Relaxed structures from a DFT study of Al on S's site in free-standing monolayer 2H-MoS2

They can include metastable forms and reference structures, such as a clean host or a free molecule. Learned potentials proposed many of the starting structures, and made any amorphous part.

A slab (AlMo36S71, charge +1, net moment 2 μB), relaxed in rev-vdW-DF2:
108
Lattice="19.0201 0 0 -9.5101 16.4719 0 0 0 19" pbc="T T F"
S 0 1.835 7.623
S 3.206 1.827 7.622
S 15.814 1.827 7.622
S 6.355 1.831 7.687
S 9.51 1.832 7.699
S 12.665 1.831 7.687
S -1.597 4.597 7.653
S 1.596 4.597 7.653
S 4.763 4.59 7.697
S 7.929 4.586 7.706
S 11.091 4.586 7.706
S 14.257 4.59 7.697
S -3.18 7.318 7.718
S 0 7.316 7.717
S 3.18 7.318 7.718
S 6.345 7.333 7.721
S 9.51 7.334 7.723
S 12.675 7.333 7.721
S -4.764 10.068 7.727
S -1.589 10.058 7.721
S 1.589 10.058 7.721
S 4.764 10.068 7.728
S 7.93 10.076 7.731
S 11.09 10.076 7.731
S -6.357 12.817 7.723
S -3.175 12.803 7.714
S 0 12.801 7.712
S 3.175 12.803 7.714
S 6.357 12.817 7.723
S 9.51 12.82 7.731
S -4.755 15.546 7.692
S -1.583 15.55 7.699
S 1.583 15.55 7.699
S 4.755 15.546 7.692
S -7.963 15.562 7.687
S 7.963 15.562 7.687
Mo 1.613 2.722 9.15
Mo 17.407 2.722 9.15
Mo 3.151 0.02 9.232
Mo 15.869 0.02 9.232
Mo 0 0.078 9.24
Mo 4.756 2.743 9.243
Mo 14.264 2.743 9.243
Mo 6.338 0.003 9.258
Mo 9.51 0 9.266
Mo 12.682 0.003 9.258
Mo 7.926 2.748 9.267
Mo 11.094 2.748 9.267
Mo 0 5.452 9.251
Mo 3.169 5.475 9.268
Mo 6.344 5.494 9.278
Mo 9.51 5.496 9.281
Mo 12.676 5.494 9.278
Mo 15.851 5.475 9.268
Mo -1.588 8.222 9.285
Mo 1.588 8.222 9.285
Mo 4.758 8.234 9.293
Mo 7.927 8.243 9.296
Mo 11.093 8.243 9.296
Mo 14.262 8.234 9.293
Mo -6.346 10.99 9.298
Mo -3.173 10.978 9.289
Mo 0 10.972 9.286
Mo 3.173 10.978 9.29
Mo 6.346 10.99 9.298
Mo 9.51 10.993 9.303
Mo -4.761 13.73 9.277
Mo -1.587 13.725 9.275
Mo 1.587 13.725 9.275
Mo 4.761 13.73 9.277
Mo -7.935 13.752 9.293
Mo 7.935 13.752 9.293
S 3.136 1.83 10.791
S 6.331 1.831 10.825
S 9.51 1.829 10.835
S 12.689 1.831 10.825
S 15.884 1.83 10.791
S -1.556 4.498 10.83
S 1.555 4.498 10.83
S 4.759 4.56 10.829
S 7.926 4.571 10.844
S 11.094 4.571 10.844
S 14.261 4.56 10.829
S -3.169 7.3 10.85
S 0 7.284 10.836
S 3.169 7.3 10.85
S -3.173 12.819 10.848
S 0 12.812 10.845
S 3.173 12.819 10.848
S -7.946 15.637 10.819
S -4.775 15.577 10.819
S -1.59 15.562 10.834
S 1.59 15.562 10.834
S 4.775 15.577 10.819
S 7.946 15.637 10.819
S 6.342 7.316 10.859
S 9.51 7.319 10.86
S 12.678 7.316 10.859
S -4.756 10.068 10.861
S -1.585 10.056 10.854
S 1.585 10.056 10.854
S 4.756 10.068 10.861
S 7.925 10.073 10.869
S 11.095 10.073 10.869
S -6.343 12.833 10.857
S 6.343 12.833 10.857
S 9.51 12.833 10.867
Al 0 2.486 11.378

A slab (AlMo36S71, net moment 3 μB), relaxed in rev-vdW-DF2:
108
Lattice="19.0201 0 0 -9.5101 16.4719 0 0 0 19" pbc="T T F"
S 0 1.83 7.695
S 3.192 1.827 7.707
S 15.83 1.828 7.708
S -1.593 4.595 7.708
S 1.593 4.595 7.707
S -7.913 15.54 7.708
S 7.912 15.54 7.707
S 6.346 1.832 7.761
S 9.51 1.832 7.771
S 12.675 1.833 7.761
S 4.76 4.578 7.759
S 7.927 4.577 7.772
S 11.094 4.577 7.773
S 14.261 4.578 7.76
S -3.175 7.325 7.762
S 0 7.329 7.753
S 3.175 7.325 7.761
S 6.342 7.322 7.772
S 9.51 7.321 7.776
S 12.678 7.322 7.773
S -4.757 10.065 7.772
S -1.586 10.069 7.766
S 1.586 10.069 7.766
S 4.756 10.065 7.771
S 7.925 10.064 7.772
S 11.095 10.064 7.772
S -6.339 12.805 7.761
S -3.168 12.809 7.766
S 0 12.811 7.768
S 3.168 12.809 7.765
S 6.338 12.805 7.761
S 9.51 12.807 7.759
S -4.747 15.553 7.753
S -1.582 15.556 7.765
S 1.582 15.557 7.766
S 4.747 15.552 7.753
Mo -0.001 -0.001 9.237
Mo -1.585 2.746 9.238
Mo 1.587 2.745 9.236
Mo 3.155 0.009 9.295
Mo 6.339 0.002 9.327
Mo 9.51 0 9.336
Mo 12.682 0.002 9.327
Mo 15.865 0.008 9.296
Mo 4.747 2.742 9.316
Mo 7.923 2.745 9.338
Mo 11.098 2.745 9.338
Mo 14.274 2.742 9.317
Mo -3.163 5.485 9.317
Mo 0 5.473 9.296
Mo 3.163 5.485 9.316
Mo 6.338 5.49 9.337
Mo 9.51 5.49 9.343
Mo 12.682 5.49 9.337
Mo -4.754 8.234 9.339
Mo -1.586 8.234 9.328
Mo 1.585 8.233 9.327
Mo 4.753 8.234 9.338
Mo 7.925 8.236 9.343
Mo 11.096 8.236 9.343
Mo -6.341 10.984 9.338
Mo -3.17 10.981 9.336
Mo 0 10.98 9.335
Mo 3.17 10.981 9.336
Mo 6.341 10.983 9.338
Mo 9.51 10.983 9.337
Mo -7.926 13.736 9.316
Mo -4.757 13.727 9.327
Mo -1.586 13.727 9.334
Mo 1.586 13.727 9.334
Mo 4.757 13.727 9.327
Mo 7.926 13.736 9.316
S 3.117 1.827 10.863
S 6.325 1.83 10.895
S 9.51 1.829 10.905
S 12.696 1.829 10.896
S 15.905 1.827 10.864
S -1.555 4.53 10.864
S 1.555 4.529 10.863
S 4.742 4.568 10.889
S 7.921 4.574 10.908
S 11.099 4.573 10.908
S 14.278 4.568 10.89
S -3.162 7.308 10.896
S 0 7.298 10.88
S 3.162 7.307 10.896
S 6.336 7.318 10.908
S 9.51 7.321 10.911
S 12.684 7.318 10.908
S -4.754 10.067 10.905
S -1.584 10.061 10.901
S 1.584 10.06 10.901
S 4.754 10.067 10.905
S 7.925 10.071 10.907
S 11.095 10.071 10.908
S -6.347 12.825 10.896
S -3.174 12.815 10.901
S 0 12.811 10.902
S 3.174 12.815 10.901
S 6.347 12.825 10.895
S 9.51 12.827 10.89
S -7.95 15.606 10.863
S -4.774 15.568 10.88
S -1.591 15.559 10.901
S 1.59 15.558 10.901
S 4.774 15.568 10.88
S 7.949 15.605 10.863
Al 0.008 1.829 11.305

A slab (AlMo36S71, charge -1), relaxed in rev-vdW-DF2:
108
Lattice="19.0201 0 0 -9.5101 16.4719 0 0 0 19" pbc="T T F"
S 3.214 1.807 7.919
S 6.354 1.825 7.944
S 9.509 1.826 7.947
S 12.666 1.825 7.938
S 15.81 1.808 7.914
S -1.585 4.624 7.916
S 1.586 4.623 7.918
S 4.758 4.576 7.947
S 7.926 4.573 7.948
S 11.093 4.574 7.945
S 14.263 4.577 7.941
S -3.172 7.336 7.939
S 0.001 7.337 7.942
S 3.173 7.335 7.942
S 6.339 7.322 7.947
S 9.51 7.321 7.947
S 12.681 7.324 7.945
S -4.752 10.069 7.947
S -1.584 10.074 7.944
S 1.584 10.073 7.944
S 4.752 10.067 7.946
S 7.924 10.066 7.946
S 11.098 10.066 7.946
S -6.328 12.803 7.942
S -3.164 12.81 7.946
S -0.001 12.811 7.946
S 3.164 12.809 7.943
S 6.329 12.802 7.939
S 9.512 12.81 7.943
S -7.882 15.533 7.919
S -4.741 15.549 7.945
S 4.741 15.548 7.94
S 7.885 15.533 7.915
S -1.58 15.553 7.946
S 1.579 15.552 7.943
S 0.001 1.831 8.018
Mo 4.771 2.736 9.507
Mo 7.929 2.742 9.516
Mo 11.093 2.742 9.513
Mo 14.25 2.736 9.499
Mo 1.672 2.795 9.469
Mo 17.351 2.795 9.467
Mo -3.17 5.509 9.5
Mo 0 5.508 9.505
Mo 3.17 5.509 9.504
Mo 6.342 5.491 9.513
Mo 9.51 5.489 9.514
Mo 12.678 5.492 9.509
Mo -4.754 8.24 9.513
Mo -1.586 8.247 9.511
Mo 1.587 8.248 9.512
Mo 4.754 8.241 9.515
Mo 7.924 8.237 9.514
Mo 11.096 8.237 9.513
Mo -6.335 10.98 9.515
Mo -3.166 10.983 9.515
Mo 0 10.985 9.515
Mo 3.167 10.983 9.514
Mo 6.336 10.98 9.513
Mo 9.51 10.98 9.51
Mo -7.908 13.718 9.504
Mo -4.746 13.72 9.514
Mo -1.582 13.725 9.516
Mo 1.582 13.725 9.514
Mo 4.746 13.72 9.51
Mo 7.91 13.718 9.501
Mo 9.51 16.373 9.468
Mo -6.325 16.464 9.509
Mo -3.159 16.468 9.515
Mo 0.001 16.468 9.515
Mo 3.16 16.467 9.509
Mo 6.325 16.464 9.503
Al 0.004 1.829 11.066
S 3.172 1.826 11.08
S 6.346 1.826 11.084
S 9.513 1.827 11.083
S 12.677 1.826 11.078
S 15.847 1.826 11.074
S -1.584 4.581 11.075
S 1.582 4.581 11.076
S 4.753 4.575 11.071
S 7.925 4.575 11.081
S 11.097 4.575 11.079
S 14.268 4.574 11.065
S -3.168 7.326 11.079
S 0 7.331 11.075
S 3.168 7.327 11.081
S 6.34 7.321 11.081
S 9.511 7.321 11.08
S 12.682 7.32 11.078
S -4.752 10.067 11.082
S -1.583 10.07 11.083
S 1.584 10.071 11.084
S 4.753 10.068 11.082
S 7.925 10.068 11.079
S 11.095 10.067 11.08
S -6.334 12.81 11.082
S -3.165 12.81 11.085
S 0.001 12.811 11.084
S 3.167 12.811 11.082
S 6.334 12.81 11.078
S 9.51 12.815 11.068
S -7.921 15.558 11.078
S -4.747 15.552 11.078
S -1.581 15.553 11.086
S 1.584 15.553 11.083
S 4.747 15.552 11.073
S 7.919 15.556 11.074

A slab (AlMo36S71, charge -2, net moment 1 μB), relaxed in rev-vdW-DF2:
108
Lattice="19.0201 0 0 -9.5101 16.4719 0 0 0 19" pbc="T T F"
S 0.001 1.83 7.824
S 3.205 1.805 7.803
S 6.352 1.823 7.847
S 12.671 1.824 7.846
S 15.819 1.806 7.805
S -1.58 4.616 7.805
S 1.579 4.616 7.805
S 4.755 4.575 7.844
S 14.266 4.576 7.844
S -3.169 7.333 7.847
S 0 7.344 7.837
S 3.17 7.332 7.847
S -6.329 12.806 7.847
S 6.329 12.805 7.846
S 9.511 12.813 7.844
S -7.888 15.541 7.805
S -4.735 15.545 7.837
S 4.735 15.545 7.837
S 7.885 15.54 7.804
S 9.511 1.826 7.858
S 7.926 4.573 7.859
S 11.095 4.573 7.859
S 6.338 7.322 7.859
S 9.51 7.321 7.863
S 12.682 7.323 7.859
S -4.751 10.068 7.858
S -1.583 10.076 7.854
S 1.583 10.075 7.854
S 4.751 10.068 7.858
S 7.923 10.067 7.859
S 11.098 10.068 7.859
S -3.161 12.808 7.854
S 0 12.811 7.856
S 3.161 12.808 7.853
S -1.578 15.55 7.854
S 1.577 15.55 7.853
Mo 1.618 2.762 9.333
Mo 17.407 2.764 9.335
Mo 9.507 16.435 9.333
Mo 4.757 2.733 9.398
Mo 7.926 2.739 9.424
Mo 11.097 2.74 9.423
Mo 14.266 2.734 9.398
Mo -3.16 5.497 9.398
Mo -0.001 5.507 9.392
Mo 3.16 5.496 9.398
Mo 6.336 5.488 9.419
Mo 9.51 5.488 9.427
Mo 12.685 5.488 9.419
Mo -4.75 8.239 9.424
Mo -1.582 8.246 9.415
Mo 1.582 8.246 9.415
Mo 4.75 8.238 9.423
Mo 7.923 8.237 9.427
Mo 11.098 8.238 9.427
Mo -6.335 10.985 9.424
Mo -3.165 10.984 9.425
Mo 0 10.985 9.425
Mo 3.166 10.984 9.425
Mo 6.335 10.984 9.423
Mo 9.51 10.987 9.419
Mo -7.914 13.733 9.398
Mo -4.745 13.724 9.415
Mo -1.581 13.724 9.425
Mo 1.581 13.724 9.425
Mo 4.745 13.724 9.415
Mo 7.915 13.732 9.398
Mo -6.326 16.465 9.391
Mo -3.162 16.465 9.415
Mo 0 16.467 9.425
Mo 3.163 16.464 9.415
Mo 6.326 16.463 9.391
S 3.125 1.826 10.955
S 6.328 1.824 10.982
S 9.511 1.826 10.992
S 12.695 1.824 10.981
S 15.896 1.826 10.954
S -1.558 4.539 10.955
S 1.559 4.538 10.953
S 4.735 4.564 10.967
S 7.919 4.572 10.99
S 11.102 4.572 10.989
S 14.285 4.564 10.968
S -3.158 7.313 10.982
S 0 7.317 10.975
S 3.158 7.311 10.981
S 6.333 7.317 10.989
S 9.51 7.321 10.993
S 12.687 7.317 10.989
S -4.751 10.068 10.992
S -1.583 10.066 10.991
S 1.583 10.066 10.992
S 4.752 10.068 10.992
S 7.925 10.074 10.989
S 11.095 10.075 10.989
S -6.341 12.827 10.982
S -3.169 12.813 10.992
S 0 12.811 10.995
S 3.169 12.813 10.991
S 6.341 12.826 10.981
S 9.511 12.835 10.968
S -7.946 15.6 10.953
S -4.759 15.559 10.975
S -1.586 15.555 10.992
S 1.586 15.555 10.991
S 4.758 15.558 10.974
S 7.943 15.596 10.955
Al 0.005 1.828 11.197
